Relaxed crystal structures

Th2Tc2C3 (C2/m), relaxed in r2SCAN:
{"group": "C2/m", "cell": {"a": 12.006, "b": 3.438, "c": 5.756, "beta": 114.74}, "sites": [["Th", "4i", 0.3953, 0, 0.1904], ["Tc", "4i", 0.1579, 0, 0.3277], ["C", "2a", 0, 0, 0], ["C", "4i", 0.2571, 0, 0.7311]]}

Th2C2Sb (C2/c), relaxed in r2SCAN:
{"group": "C2/c", "cell": {"a": 14.689, "b": 4.445, "c": 6.948, "beta": 100.72}, "sites": [["Th", "8f", 0.1468, 0.2334, 0.159], ["C", "8f", 0.2267, 0.3696, 0.5293], ["Sb", "4e", 0, 0.7296, 0.25]]}

YTh2B6C3 (P6/mmm), relaxed in r2SCAN:
{"group": "P6/mmm", "cell": {"a": 6.678, "c": 3.697}, "sites": [["Y", "1a", 0, 0, 0], ["Th", "2c", "1/3", "2/3", 0], ["B", "6k", 0.2764, 0, 0.5], ["C", "3g", 0.5, 0, 0.5]]}

Th3TlC2 (P63/mmc), relaxed in r2SCAN:
{"group": "P6_3/mmc", "cell": {"a": 3.787, "c": 22.818}, "sites": [["Th", "2a", 0, 0, 0], ["Th", "4f", "1/3", "2/3", 0.1296], ["Tl", "2b", 0, 0, 0.25], ["C", "4f", "1/3", "2/3", 0.5734]]}

Th3TlC2 (P63/mmc), relaxed in PBEsol:
{"group": "P6_3/mmc", "cell": {"a": 3.719, "c": 22.706}, "sites": [["Th", "2a", 0, 0, 0], ["Th", "4f", "1/3", "2/3", 0.129], ["Tl", "2b", 0, 0, 0.25], ["C", "4f", "1/3", "2/3", 0.5728]]}

Th2B2C3 (Pnnm), relaxed in r2SCAN:
{"group": "Pnnm", "cell": {"a": 3.997, "b": 13.129, "c": 3.66}, "sites": [["Th", "4g", 0.3571, 0.3562, 0], ["B", "4g", 0.3311, 0.0515, 0], ["C", "2a", 0, 0, 0], ["C", "4g", 0.3915, 0.1666, 0]]}

Th2B2C3 (C2/m), relaxed in r2SCAN:
{"group": "C2/m", "cell": {"a": 13.259, "b": 3.67, "c": 3.996, "beta": 81.69}, "sites": [["Th", "4i", 0.3566, 0, 0.2127], ["B", "4i", 0.0514, 0, 0.3066], ["C", "2a", 0, 0, 0], ["C", "4i", 0.1665, 0, 0.3153]]}

La2B2C3 (C2/m), no spin, relaxed in r2SCAN:
{"group": "C2/m", "cell": {"a": 14.184, "b": 3.921, "c": 4.117, "beta": 85.99}, "sites": [["La", "4i", 0.352, 0, 0.2588], ["B", "4i", 0.0791, 0, 0.1933], ["C", "2a", 0, 0, 0], ["C", "4i", 0.1727, 0, 0.2916]]}
